Relaxed structures from a DFT study of the reaction Si-O + H2O → Si-OH + H-O of one molecule with one Si-O bond in phosphosilicate glass with one P to eight Si (modelled as Si32P4O74)

They can include metastable forms, forms that only their symmetry keeps from distorting, and reference structures, such as a clean host or a free molecule. Many lattices were held, and may come from another functional. Learned potentials proposed many of the starting structures, and made any amorphous part.

A cell of the film with the gas or its products, at a minimum along the reaction's path (2 H, 75 O, 4 P and 32 Si atoms), relaxed in r2SCAN+rVV10:
113
Lattice="11.4814 -0.0971 -0.2241 -0.0976 11.6864 0.1578 -0.2229 0.1594 11.5289" pbc="T T T"
Si 5.157 1.053 -0.062
O 10.396 3.463 -0.104
O 9.046 8.383 0.003
O 7.816 3.555 0.298
Si 11.267 2.237 0.442
Si 9.197 4.387 0.476
O 10.255 0.968 0.665
O 4.231 7.006 0.93
O 8.381 10.864 0.938
O 2.197 0.106 1.014
P 5.792 6.894 1.011
O 3.063 9.352 1.003
O 1.493 4.955 1.219
O 0.359 8.183 1.264
O 5.428 1.067 1.531
O 6.446 8.139 1.468
O 10.687 10.386 1.519
P 9.6 11.486 1.725
O 6.089 5.703 1.926
O 9.499 4.804 1.988
Si 2.622 10.513 2.016
O 0.482 2.759 2.088
P 1.497 3.967 2.284
Si 0.057 9.268 2.412
O 2.856 3.228 2.507
O 9.382 0.183 2.931
O 1.429 9.937 2.94
O 3.854 10.914 2.949
Si 5.025 0.418 2.961
H 6.825 7.69 3.02
O 5.378 3.838 3.179
O 10.73 8.482 3.362
Si 4.039 3.125 3.649
Si 9.255 4.814 3.586
Si 6.249 5.21 3.558
O 1.071 4.527 3.689
O 6.938 7.049 3.786
O 6.202 11.42 3.82
O 4.345 1.558 3.893
O 7.704 4.569 3.87
O 10.17 3.649 4.242
O 9.725 6.224 4.202
H 6.681 7.436 4.639
Si 10.631 7.474 4.613
Si 0.254 3.731 4.866
O 0.842 2.224 4.962
O 3.463 3.892 4.954
O 5.468 5.58 4.979
O 3.09 6.598 5.201
O 7.892 9.866 5.169
Si 7.002 11.221 5.185
O 0.568 7.036 5.343
O 7.861 0.891 5.396
Si 3.998 5.302 5.579
O 9.99 8.339 5.806
O 2.051 9.033 5.914
O 10.378 0.971 5.968
Si 1.969 7.417 6.037
Si 0.488 1.297 6.253
O 0.444 4.429 6.319
Si 8.61 8.968 6.315
O 1.16 11.579 6.282
Si 8.918 1.412 6.476
O 5.978 11.038 6.456
O 8.717 2.988 6.727
O 7.636 7.722 6.701
Si 2.079 10.366 6.803
O 3.596 10.975 6.802
O 4.879 8.777 6.987
O 3.901 5.082 7.177
P 4.907 10.221 7.206
O 0.848 2.19 7.587
O 2.077 6.932 7.596
O 8.948 9.867 7.598
O 8.47 5.382 7.691
Si 0.52 3.78 7.826
O 8.726 0.702 7.933
Si 7.663 6.748 7.993
Si 8.961 3.887 8.051
Si 2.835 5.654 8.27
O 1.665 9.967 8.314
O 10.566 3.868 8.353
O 6.169 6.432 8.494
O 11.004 11.297 8.542
O 1.709 4.532 8.632
Si 9.402 11.06 8.575
O 5.139 10.664 8.688
O 8.439 7.556 9.156
O 8.08 3.29 9.284
Si 0.843 10.764 9.452
O 3.772 6.01 9.559
Si 5.371 5.839 9.755
O 1.92 0.213 9.878
O 5.736 4.293 9.978
O 9.046 10.728 10.092
Si 5.183 10.157 10.23
O 10.802 7.287 10.255
Si 6.914 3.28 10.417
O 4.218 8.877 10.417
Si 9.211 7.309 10.54
O 0.402 9.778 10.638
O 6.689 9.776 10.593
O 6.169 1.862 10.651
O 1.91 7.655 10.933
O 3.491 1.909 11.14
O 8.801 5.877 11.121
O 5.947 6.633 11.087
Si 2.053 1.152 11.184
O 0.762 2.135 11.178
Si 0.444 8.263 11.211
Si 8.153 9.98 11.194
O 4.684 11.356 11.167
Si 3.234 8.303 11.568

A cell of the film after the reaction (2 H, 75 O, 4 P and 32 Si atoms), relaxed in r2SCAN+rVV10:
113
Lattice="11.4814 -0.0971 -0.2241 -0.0976 11.6864 0.1578 -0.2229 0.1594 11.5289" pbc="T T T"
O 8.98 8.349 -0.02
Si 3.534 8.182 0.149
O 7.912 3.508 0.264
Si 11.323 2.229 0.389
Si 9.283 4.36 0.428
O 10.291 0.967 0.565
P 5.985 7.041 0.775
O 2.244 0.053 0.893
O 4.413 6.981 0.86
O 8.387 10.884 0.885
O 3.275 9.337 1.233
O 1.602 4.906 1.289
O 0.333 8.308 1.342
O 6.507 8.305 1.317
O 5.589 1.068 1.422
O 6.549 5.778 1.477
O 10.649 10.472 1.669
P 9.556 11.576 1.687
O 9.637 4.712 1.948
O 0.514 2.713 2.064
Si 2.704 10.602 2.053
P 1.533 3.899 2.334
Si 0.096 9.392 2.508
O 2.868 3.122 2.62
O 9.248 0.417 2.821
Si 5.196 0.541 2.901
O 5.149 4.402 3.032
O 1.483 10.076 2.968
O 3.826 11.236 3.002
Si 6.371 5.441 3.11
H 6.362 7.679 3.121
Si 9.282 4.87 3.512
O 10.863 8.607 3.516
Si 4.149 3.297 3.629
O 1.081 4.456 3.732
O 7.686 4.683 3.658
O 6.176 6.934 3.731
O 6.274 11.373 3.749
O 4.833 1.85 3.787
O 9.687 6.341 4.028
O 10.142 3.772 4.333
Si 10.669 7.464 4.626
Si 0.232 3.728 4.928
O 0.74 2.192 5.003
O 3.618 3.859 5.036
O 8.052 9.839 5.075
Si 7.016 11.083 5.135
O 0.569 6.896 5.322
O 3.137 6.508 5.372
O 7.744 0.761 5.53
O 5.6 5.461 5.637
H 5.873 6.393 5.571
Si 4.013 5.214 5.839
O 10.014 8.208 5.893
O 1.932 8.938 5.935
O 10.306 0.903 5.993
Si 1.929 7.318 6.1
Si 0.417 1.248 6.29
Si 8.645 8.943 6.294
O 5.945 10.63 6.291
O 1.117 11.54 6.294
O 0.497 4.395 6.386
Si 8.848 1.34 6.529
O 8.622 2.923 6.691
O 7.583 7.782 6.703
O 3.572 10.854 6.678
Si 2.032 10.302 6.778
O 4.647 8.581 7.116
P 4.823 10.031 7.153
O 3.665 4.856 7.367
O 8.511 5.404 7.492
O 0.787 2.144 7.624
O 8.973 9.886 7.554
O 1.952 6.861 7.671
Si 0.469 3.734 7.89
Si 8.894 3.904 7.949
Si 7.673 6.72 7.918
O 8.744 0.692 8.025
O 10.474 3.815 8.317
O 1.693 9.94 8.316
Si 2.689 5.608 8.415
O 6.179 6.299 8.359
O 11.042 11.27 8.539
O 5.115 10.607 8.579
Si 9.441 11.029 8.584
O 1.548 4.513 8.825
O 8.472 7.467 9.111
O 7.972 3.447 9.199
Si 0.904 10.78 9.444
O 3.741 6.076 9.578
Si 5.354 5.914 9.681
O 1.991 0.269 9.778
O 9.132 10.629 10.092
O 5.701 4.422 10.161
Si 5.173 10.188 10.152
O 10.837 7.396 10.301
Si 6.902 3.37 10.405
O 4.165 8.964 10.447
O 6.176 1.934 10.537
Si 9.234 7.309 10.517
O 6.7 9.855 10.483
O 0.523 9.854 10.7
O 6.028 6.936 10.796
O 4.693 11.425 11.041
Si 2.113 1.163 11.116
O 3.53 1.958 11.139
O 0.821 2.138 11.134
O 8.876 5.868 11.11
O 1.939 7.707 11.135
Si 8.14 9.969 11.168
O 10.264 3.627 11.348
Si 0.471 8.352 11.303
Si 4.985 1.256 11.382

A cell of the film with the gas or its products, at a minimum along the reaction's path (2 H, 75 O, 4 P and 32 Si atoms), relaxed in r2SCAN+rVV10:
113
Lattice="12.0731 -0.0934 -0.0073 -0.094 11.4388 0.0469 -0.0072 0.0464 11.8446" pbc="T T T"
O 3.446 7.457 0.046
O 0.327 0.807 0.05
O 2.978 1.027 0.165
Si 4.057 6.002 0.283
O 5.507 1.527 0.457
O 1.413 3.134 0.477
Si 8.618 10.142 0.547
O 9.961 11.019 0.469
Si 7.085 1.3 0.559
O 7.507 4.819 0.583
O 7.339 11.139 0.645
Si 1.565 1.537 0.715
O 4.113 9.916 0.739
O 9.882 2.729 0.798
Si 1.428 4.7 0.753
P 6.92 6.109 0.902
O 2.968 5.145 1.163
O 5.379 6.065 1.26
O 7.595 2.049 1.909
O 8.685 9.209 1.874
O 0.471 4.988 2.035
O 6.127 8.897 2.104
Si 9.102 2.556 2.22
O 7.574 6.8 2.159
Si 4.718 9.651 2.197
O 1.477 1.167 2.272
O 0.468 7.519 2.34
Si 7.541 8.378 2.647
H 3.152 5.209 2.852
P 0.268 6.24 3.007
O 3.728 8.676 3.036
O 4.916 11.048 3.018
O 9.749 1.392 3.127
O 9.191 3.919 3.091
Si 1.122 0.265 3.541
O 10.884 5.896 3.536
O 1.823 10.321 3.633
O 11.551 11.209 3.745
O 3.445 5.37 3.787
H 4.401 5.549 3.816
Si 10.13 4.611 4.204
O 1.175 5.896 4.206
O 7.706 8.535 4.247
Si 10.275 0.395 4.263
Si 2.839 9.26 4.274
Si 5.023 11.113 4.641
O 1.596 1.25 4.734
O 9.116 10.687 4.668
O 11.248 3.571 4.773
Si 2.567 6.444 5.036
O 2.112 8.042 5.011
O 4.795 1.219 5.05
O 6.509 10.735 5.111
Si 7.865 9.851 5.221
O 3.884 10.113 5.225
O 4.213 6.834 5.364
O 9.238 5.092 5.474
O 10.581 1.19 5.645
Si 11.187 2.617 6.096
O 5.12 3.37 6.231
Si 1.695 1.455 6.303
O 2.202 5.65 6.432
P 4.673 1.889 6.462
O 3.143 2.048 6.707
O 6.151 5.697 6.721
Si 5.054 6.893 6.722
O 0.564 2.487 6.786
O 8.066 9.471 6.793
Si 9.032 4.391 6.93
O 5.842 8.267 6.895
O 7.634 3.58 6.983
O 1.442 11.391 6.993
O 10.227 3.328 7.176
Si 6.164 4.173 7.231
O 5.406 1.234 7.537
Si 6.911 9.005 7.845
Si 2.692 5.81 7.963
O 4.04 6.72 7.978
O 9.038 5.466 8.129
O 3.495 10.61 8.096
P 2.008 10.99 8.394
O 3.091 4.393 8.646
O 6.142 10.23 8.559
O 1.275 9.642 8.713
O 5.707 4.097 8.775
O 1.6 6.524 8.889
O 7.46 8.026 9.018
Si 4.704 10.5 9.218
O 1.934 0.59 9.365
O 11.299 5.502 9.44
Si 4.343 4.142 9.649
Si 9.707 5.37 9.604
Si 0.472 6.413 10.022
O 4.258 9.193 10.092
O 4.813 0.293 10.177
Si 0.623 9.415 10.224
O 9.412 3.938 10.265
O 11.486 10.376 10.334
O 10.354 1.436 10.402
O 4.095 2.795 10.441
O 0.024 7.929 10.351
O 9.174 6.644 10.452
Si 8.045 7.791 10.502
O 4.428 5.347 10.74
O 7.87 1.977 11.13
Si 9.381 2.563 11.09
O 8.524 9.211 11.093
Si 11.096 0.207 11.171
Si 4.318 1.41 11.212
O 1.029 5.624 11.318
O 1.862 9.546 11.265
Si 3.396 9.056 11.45
O 6.918 7.223 11.578

A cell of the film with the gas or its products, at a minimum along the reaction's path (2 H, 75 O, 4 P and 32 Si atoms), relaxed in r2SCAN+rVV10:
113
Lattice="12.0731 -0.0934 -0.0073 -0.094 11.4388 0.0469 -0.0072 0.0464 11.8446" pbc="T T T"
O 3.457 7.512 0.043
O 0.357 0.747 0.113
O 2.992 1.089 0.131
Si 4.07 6.044 0.197
O 5.538 1.682 0.399
O 1.303 3.14 0.412
O 9.924 11.069 0.415
Si 7.117 1.453 0.53
O 7.555 4.882 0.539
Si 8.555 10.231 0.478
O 7.322 11.28 0.62
Si 1.579 1.575 0.714
O 9.947 2.786 0.841
Si 1.42 4.679 0.809
P 6.917 6.151 0.849
O 3.982 9.962 0.826
O 2.965 5.127 0.905
O 5.385 6.065 1.188
O 8.586 9.282 1.795
O 7.608 2.222 1.884
O 7.548 6.86 2.107
O 6.027 8.925 2.104
Si 9.128 2.68 2.245
O 1.516 1.226 2.277
H 4.492 3.502 2.304
O 0.699 4.874 2.267
Si 4.624 9.678 2.257
O 0.745 7.441 2.453
O 3.696 3.014 2.555
Si 7.473 8.431 2.589
H 4.019 2.135 2.797
O 4.855 11.103 3.031
O 9.351 4.064 3.076
P 0.553 6.171 3.134
O 9.643 1.507 3.222
O 3.666 8.744 3.186
Si 1.065 0.367 3.533
O 1.756 10.418 3.671
O 11.486 11.319 3.66
O 11.203 5.897 3.771
O 7.665 8.584 4.187
Si 10.227 0.449 4.271
Si 10.279 4.64 4.266
O 1.592 5.89 4.289
Si 2.772 9.412 4.372
O 9.095 10.706 4.641
Si 5.007 11.192 4.648
O 1.488 1.331 4.759
O 11.296 3.514 4.849
O 4.787 1.31 5.002
O 6.492 10.793 5.083
Si 7.832 9.88 5.177
O 1.996 8.32 5.272
O 3.844 10.256 5.289
Si 2.339 6.747 5.448
O 3.973 6.674 5.434
O 9.35 5.139 5.5
O 10.564 1.153 5.697
Si 11.168 2.572 6.175
O 5.077 3.422 6.213
Si 1.661 1.463 6.329
P 4.643 1.943 6.43
O 3.114 2.075 6.688
O 6.065 5.753 6.716
Si 4.953 6.917 6.716
O 8.004 9.468 6.742
O 1.811 6.116 6.846
O 5.753 8.301 6.777
O 0.526 2.443 6.904
O 7.615 3.669 6.88
Si 9.045 4.42 6.927
O 1.451 11.37 6.962
O 10.179 3.301 7.215
Si 6.142 4.218 7.181
O 5.383 1.254 7.48
Si 6.826 9.014 7.772
O 4.001 6.893 8.033
O 9.037 5.478 8.136
O 3.467 10.609 8.127
Si 2.644 6.021 8.237
P 1.977 10.985 8.385
O 6.087 10.248 8.502
O 3.124 4.518 8.601
O 5.732 4.091 8.732
O 1.236 9.638 8.709
O 7.372 8.036 8.951
Si 4.693 10.563 9.232
O 1.882 0.604 9.333
O 11.345 5.675 9.369
O 1.791 6.61 9.45
Si 4.376 4.219 9.608
Si 9.755 5.476 9.588
O 4.831 0.397 10.143
O 4.286 9.291 10.165
Si 0.579 9.478 10.234
O 9.544 4.067 10.327
Si 0.398 6.506 10.256
O 11.465 10.467 10.282
O 10.44 1.552 10.433
O 4.058 2.893 10.411
O 9.177 6.766 10.387
Si 7.996 7.863 10.435
O 11.991 7.939 10.462
O 4.532 5.469 10.63
O 8.417 9.317 11.008
O 7.947 2.108 11.121
Si 9.469 2.676 11.121
Si 11.112 0.269 11.175
Si 4.324 1.514 11.184
O 1.837 9.597 11.247
O 6.907 7.271 11.529
Si 3.363 9.11 11.476
O 0.626 5.67 11.609

A cell of the film after the reaction (2 H, 75 O, 4 P and 32 Si atoms), relaxed in r2SCAN+rVV10:
113
Lattice="12.0731 -0.0934 -0.0073 -0.094 11.4388 0.0469 -0.0072 0.0464 11.8446" pbc="T T T"
O 3.48 7.449 0.028
O 2.973 1.031 0.086
O 0.308 0.837 0.244
O 5.498 1.6 0.281
Si 4.078 5.983 0.27
Si 7.053 1.272 0.433
O 7.277 11.101 0.487
O 9.919 11.057 0.548
O 7.583 4.808 0.58
Si 8.595 10.146 0.551
O 4.212 9.891 0.708
Si 1.637 1.477 0.828
O 1.46 3.097 0.776
Si 1.476 4.692 0.837
O 9.825 2.742 0.88
P 6.978 6.092 0.891
O 3.001 5.175 1.198
O 5.433 6.041 1.186
O 7.506 1.919 1.85
O 8.583 9.256 1.903
O 11.951 7.48 2.036
O 0.506 5.105 2.091
Si 8.976 2.445 2.244
O 7.601 6.783 2.162
O 6.057 8.802 2.243
Si 4.689 9.624 2.211
O 1.774 0.855 2.301
Si 7.519 8.341 2.698
P 11.901 6.247 2.799
O 3.572 8.726 2.98
O 4.913 11.02 3.026
O 9.654 1.27 3.104
H 2.956 5.427 3.14
O 8.905 3.72 3.237
O 10.474 5.744 3.184
Si 1.192 0.17 3.618
O 11.591 11.24 3.64
O 1.743 10.198 4.045
O 3.007 5.532 4.107
Si 10.321 0.359 4.231
Si 9.929 4.545 4.156
O 0.487 6.355 4.227
O 7.791 8.492 4.286
H 4.527 6.406 4.396
Si 2.926 9.182 4.399
Si 5.117 11.066 4.639
O 1.597 1.276 4.726
O 11.184 3.631 4.683
O 9.257 10.605 4.73
O 5.049 7.074 4.878
Si 1.917 6.367 4.987
O 4.823 1.149 5.069
O 6.632 10.745 5.054
O 2.335 7.915 5.195
Si 7.958 9.819 5.238
O 4.058 9.996 5.258
O 9.185 5.102 5.487
O 10.667 1.216 5.568
Si 11.22 2.665 6.01
O 5.191 3.303 6.242
Si 1.709 1.491 6.293
O 1.764 5.651 6.432
P 4.705 1.837 6.469
Si 5.253 6.887 6.464
O 3.176 2.036 6.698
O 0.607 2.586 6.702
O 6.227 5.63 6.739
O 8.128 9.482 6.821
Si 9.056 4.382 6.949
O 5.937 8.222 6.974
O 1.407 11.444 7.013
O 10.274 3.335 7.124
O 7.688 3.527 7.061
Si 6.209 4.116 7.257
O 3.914 6.714 7.364
O 5.409 1.166 7.554
Si 2.633 5.842 7.8
Si 6.99 9.003 7.883
O 3.457 10.585 8.076
O 9.11 5.444 8.156
P 1.986 11.014 8.404
O 3.159 4.458 8.457
O 6.167 10.221 8.549
O 1.225 9.685 8.741
O 5.724 4.069 8.793
O 1.768 6.56 8.955
O 7.577 8.049 9.049
Si 4.706 10.477 9.162
O 1.946 0.62 9.373
O 11.415 5.535 9.382
Si 4.306 4.154 9.571
Si 9.827 5.37 9.609
Si 0.586 6.398 10.045
O 4.292 9.159 10.043
O 4.78 0.273 10.112
O 3.961 2.787 10.292
O 9.563 3.953 10.315
Si 0.666 9.422 10.288
O 0.138 7.906 10.417
O 10.43 1.45 10.495
O 9.297 6.641 10.462
Si 8.162 7.779 10.523
O 11.537 10.374 10.491
O 4.359 5.327 10.696
Si 4.273 1.429 11.088
O 7.919 1.997 11.083
Si 9.431 2.581 11.14
O 8.649 9.188 11.122
Si 11.12 0.215 11.301
O 1.055 5.509 11.327
O 1.943 9.577 11.273
Si 3.466 9.045 11.425
O 7.014 7.214 11.573

A cell of the film with the gas or its products, at a minimum along the reaction's path (2 H, 75 O, 4 P and 32 Si atoms), relaxed in r2SCAN+rVV10:
113
Lattice="11.4814 -0.0971 -0.2241 -0.0976 11.6864 0.1578 -0.2229 0.1594 11.5289" pbc="T T T"
Si 5.272 1.07 -0.018
Si 3.49 8.22 0.094
O 8.924 8.432 0.051
O 7.909 3.652 0.291
O 10.732 1.026 0.39
Si 9.292 4.502 0.391
Si 0.028 2.547 0.511
O 8.51 11.447 0.552
O 2.339 0.323 0.944
O 2.967 9.478 0.914
O 4.258 7.216 1.147
P 5.678 6.597 1.21
P 9.794 0.155 1.307
O 1.728 5.145 1.302
O 0.346 8.367 1.305
O 7.171 9.683 1.256
O 5.411 1.084 1.604
H 7.002 8.695 1.581
O 10.467 10.48 1.56
O 9.618 4.927 1.897
O 6.716 7.415 1.866
Si 2.609 10.662 1.923
O 0.627 2.927 1.987
O 5.538 5.301 2.037
H 7.251 10.312 1.988
P 1.636 4.097 2.303
Si 0.004 9.483 2.414
O 2.985 3.324 2.546
O 9.44 0.783 2.574
O 1.353 10.258 2.843
O 3.905 10.809 2.853
Si 4.968 0.365 2.995
O 5.529 3.305 3.498
Si 6.113 4.8 3.516
Si 9.266 5.013 3.46
O 10.825 8.7 3.456
O 1.137 4.571 3.708
O 7.688 4.782 3.658
Si 3.98 2.941 3.789
O 4.065 1.344 3.944
O 6.164 11.446 3.899
O 9.619 6.464 4.037
O 10.143 3.885 4.216
Si 10.614 7.592 4.596
O 5.41 5.598 4.745
Si 0.218 3.804 4.828
O 0.689 2.253 4.893
O 3.481 3.855 5.024
O 3.028 6.592 5.147
O 7.908 9.894 5.141
O 0.495 7.001 5.314
Si 6.939 11.181 5.283
Si 3.991 5.342 5.511
O 7.735 0.864 5.574
O 9.968 8.353 5.848
O 1.918 9.016 5.889
O 10.282 0.946 5.962
Si 1.901 7.396 6.008
Si 0.387 1.302 6.187
O 1.081 11.595 6.183
O 0.472 4.456 6.286
Si 8.581 8.996 6.33
O 5.942 10.829 6.523
Si 8.864 1.39 6.588
O 3.54 10.945 6.617
Si 2.001 10.388 6.721
O 8.711 2.988 6.764
O 7.59 7.778 6.752
O 4.005 5.191 7.12
O 4.644 8.704 7.154
P 4.748 10.158 7.235
O 0.798 2.187 7.51
O 8.939 9.968 7.547
O 2.053 6.899 7.559
O 8.447 5.415 7.702
Si 0.545 3.784 7.775
Si 7.689 6.811 8.045
O 8.751 0.727 8.071
Si 8.991 3.934 8.053
Si 2.878 5.651 8.216
O 10.606 3.933 8.315
O 1.689 10.074 8.275
O 1.795 4.476 8.542
Si 9.419 11.038 8.65
O 11.02 11.338 8.552
O 6.234 6.502 8.674
O 4.838 10.732 8.687
O 8.544 7.651 9.115
O 8.172 3.316 9.315
Si 0.896 10.873 9.437
O 3.78 5.957 9.54
O 1.964 0.363 9.816
Si 5.366 5.771 9.802
O 5.78 4.223 9.933
O 9.167 10.521 10.118
Si 5.191 10.215 10.193
O 10.829 7.458 10.32
O 6.758 9.964 10.283
Si 7.004 3.288 10.436
O 4.337 8.873 10.519
Si 9.228 7.459 10.552
O 0.56 9.896 10.661
O 6.332 1.855 10.76
O 3.688 2 11.046
O 8.834 5.971 11.033
O 1.946 7.692 11.014
Si 2.211 1.331 11.081
O 1.059 2.475 11.055
O 4.754 11.377 11.217
O 10.295 3.77 11.339
O 5.781 6.404 11.273
Si 0.501 8.397 11.265
Si 8.051 10.099 11.289

A cell of the film with the gas or its products, at a minimum along the reaction's path (2 H, 75 O, 4 P and 32 Si atoms), relaxed in r2SCAN+rVV10:
113
Lattice="11.4814 -0.0971 -0.2241 -0.0976 11.6864 0.1578 -0.2229 0.1594 11.5289" pbc="T T T"
O 10.32 3.415 -0.081
Si 5.202 1.083 -0.035
O 9.02 8.438 -0.04
O 7.766 3.689 0.279
Si 11.249 2.219 0.435
Si 9.196 4.441 0.47
O 10.353 0.871 0.636
O 8.345 10.916 0.841
O 2.229 0.15 0.938
O 4.235 7.015 0.903
P 5.801 7.015 0.954
O 3.08 9.373 0.966
O 0.375 8.275 1.147
O 6.368 8.358 1.106
O 1.253 5.051 1.18
O 5.445 1.15 1.563
O 10.541 10.311 1.694
P 9.53 11.484 1.712
Si 2.63 10.555 1.948
O 9.443 4.87 1.992
O 0.397 2.8 2.096
O 6.227 6.075 2.101
P 1.341 4.064 2.242
H 7.621 8.474 2.31
O 2.744 3.387 2.392
Si 0.086 9.245 2.39
O 9.21 0.307 2.848
O 5.272 3.842 2.929
O 1.42 10.026 2.86
O 3.853 10.954 2.894
Si 4.959 0.495 2.962
O 8.288 8.536 3.021
O 11.089 8.214 3.33
Si 6.14 5.109 3.423
Si 3.911 3.2 3.516
Si 9.191 4.858 3.586
H 7.987 9.271 3.573
O 0.959 4.6 3.668
O 4.175 1.645 3.808
O 7.613 4.659 3.849
O 6.083 11.57 3.95
O 10.07 3.641 4.203
O 9.67 6.208 4.298
Si 10.589 7.475 4.64
O 5.381 5.784 4.691
Si 0.156 3.754 4.827
O 3.469 4.025 4.827
O 0.808 2.272 4.893
O 2.944 6.676 5.126
O 7.737 10.039 5.298
Si 6.906 11.42 5.304
O 7.837 1.074 5.394
Si 3.964 5.458 5.432
O 9.88 8.563 5.574
O 0.397 7.044 5.673
O 10.369 1.011 5.915
O 2.003 9.071 5.864
Si 1.886 7.469 6.077
Si 0.479 1.334 6.185
O 1.139 11.618 6.177
O 0.355 4.432 6.282
Si 8.544 9.043 6.296
Si 8.94 1.488 6.474
O 5.953 11.347 6.635
O 7.685 7.73 6.692
Si 2.072 10.425 6.713
O 3.582 11.04 6.661
O 8.808 3.061 6.765
O 3.983 5.221 7.034
O 5.034 8.974 7.055
P 4.885 10.411 7.257
O 0.866 2.212 7.52
O 2.175 7.021 7.619
O 8.994 9.871 7.599
Si 0.551 3.802 7.778
O 8.528 5.421 7.759
O 8.745 0.721 7.899
Si 7.692 6.786 7.994
Si 9.042 3.934 8.106
Si 2.919 5.694 8.188
O 1.723 10.071 8.249
O 10.651 3.907 8.402
O 1.804 4.544 8.487
O 6.2 6.454 8.5
Si 9.452 11.09 8.534
O 11.048 11.369 8.46
O 4.88 10.869 8.751
O 8.423 7.613 9.161
O 8.163 3.29 9.319
Si 0.9 10.874 9.379
O 3.819 5.974 9.515
Si 5.41 5.801 9.732
O 1.949 0.352 9.799
O 5.764 4.24 9.854
O 10.823 7.431 10.139
O 9.166 10.762 10.068
Si 5.18 10.232 10.223
O 6.747 9.932 10.345
Si 6.949 3.291 10.399
O 4.281 8.899 10.405
Si 9.249 7.38 10.509
O 0.501 9.888 10.575
O 6.236 1.866 10.686
O 1.942 7.707 10.858
Si 2.088 1.236 11.141
O 3.55 1.956 11.124
O 8.931 5.928 11.099
O 5.956 6.472 11.14
Si 0.487 8.362 11.112
Si 8.163 10.037 11.094
O 0.796 2.221 11.194
O 4.738 11.363 11.274
Si 3.259 8.334 11.527

A cell of the film after the reaction (2 H, 75 O, 4 P and 32 Si atoms), relaxed in r2SCAN+rVV10:
113
Lattice="11.4814 -0.0971 -0.2241 -0.0976 11.6864 0.1578 -0.2229 0.1594 11.5289" pbc="T T T"
Si 3.398 8.124 0.087
O 7.84 3.431 0.258
Si 9.172 4.345 0.399
Si -0.028 2.525 0.622
O 10.624 1.076 0.74
O 7.672 10.402 0.842
O 2.978 9.438 0.886
O 2.196 0.2 1.036
P 5.719 6.977 1.114
O 4.16 7.072 1.109
O 6.353 8.29 1.232
O 1.576 5.328 1.342
O 0.224 8.212 1.288
H 7.091 9.762 1.325
O 5.461 0.945 1.471
O 10.515 10.417 1.543
H 8.231 11.439 1.827
O 9.423 4.807 1.913
P 10.392 0.167 2.021
O 0.545 3.088 2.039
Si 2.566 10.544 1.976
O 8.879 0.285 2.324
P 1.56 4.248 2.311
O 6.137 6.052 2.271
O 2.907 3.454 2.435
Si -0.031 9.33 2.415
Si 4.982 0.365 2.907
O 1.384 9.949 2.876
O 3.83 10.849 2.906
O 11.264 0.448 3.148
O 5.431 3.721 3.071
Si 9.262 4.9 3.514
O 10.72 8.618 3.457
Si 4.022 3.12 3.579
Si 6.204 5.044 3.56
O 4.24 1.54 3.755
O 1.159 4.679 3.763
O 6.126 11.401 3.849
O 7.716 4.673 3.897
O 9.663 6.351 4.06
O 10.211 3.777 4.18
Si 10.577 7.541 4.635
Si 0.28 3.843 4.866
O 3.57 3.91 4.913
O 5.465 5.666 4.863
O 0.874 2.35 4.984
O 3.03 6.607 5.174
O 7.862 9.878 5.188
Si 6.918 11.189 5.221
O 7.78 0.872 5.391
O 0.484 7.025 5.371
Si 4.006 5.363 5.532
O 10.318 0.979 5.875
O 9.885 8.299 5.871
O 1.92 9.026 5.901
Si 1.904 7.411 6.037
Si 0.42 1.343 6.175
O 1.083 11.621 6.238
O 0.418 4.514 6.332
Si 8.876 1.389 6.441
Si 8.501 8.948 6.362
O 5.913 10.975 6.495
O 3.506 10.96 6.631
O 8.709 2.97 6.664
O 7.492 7.729 6.728
Si 1.975 10.392 6.743
O 4.721 8.73 6.927
O 3.936 5.13 7.132
P 4.757 10.173 7.14
O 0.715 2.208 7.558
O 8.27 5.304 7.574
O 2.069 6.915 7.59
O 8.815 9.855 7.656
Si 0.469 3.809 7.809
O 8.678 0.707 7.905
Si 8.906 3.881 7.985
Si 7.607 6.719 7.979
Si 2.842 5.632 8.247
O 10.507 3.961 8.312
O 1.609 10.028 8.275
O 1.715 4.501 8.591
O 4.83 10.614 8.635
Si 9.281 11.055 8.624
O 10.885 11.249 8.587
O 6.188 6.492 8.708
O 8.637 7.433 8.99
O 8.084 3.239 9.233
Si 0.745 10.72 9.452
O 3.756 5.917 9.569
O 1.771 0.18 9.934
Si 5.343 5.755 9.858
O 5.739 4.199 9.959
O 6.656 9.452 10.095
Si 5.137 9.969 10.094
O 8.862 10.815 10.161
Si 6.929 3.182 10.369
O 10.824 7.089 10.355
O 4.163 8.721 10.413
Si 9.223 7.19 10.454
O 6.241 1.735 10.585
O 0.316 9.649 10.567
O 3.605 1.73 11.014
O 8.662 5.796 11.014
O 1.865 7.586 11.027
Si 7.948 9.802 11.018
O 4.86 11.158 11.139
Si 2.092 1.168 11.159
O 0.986 2.36 11.167
O 10.226 3.693 11.343
O 5.8 6.38 11.319
Si 0.39 8.186 11.262
Si 5.031 1.031 11.392
O 8.766 8.447 11.366
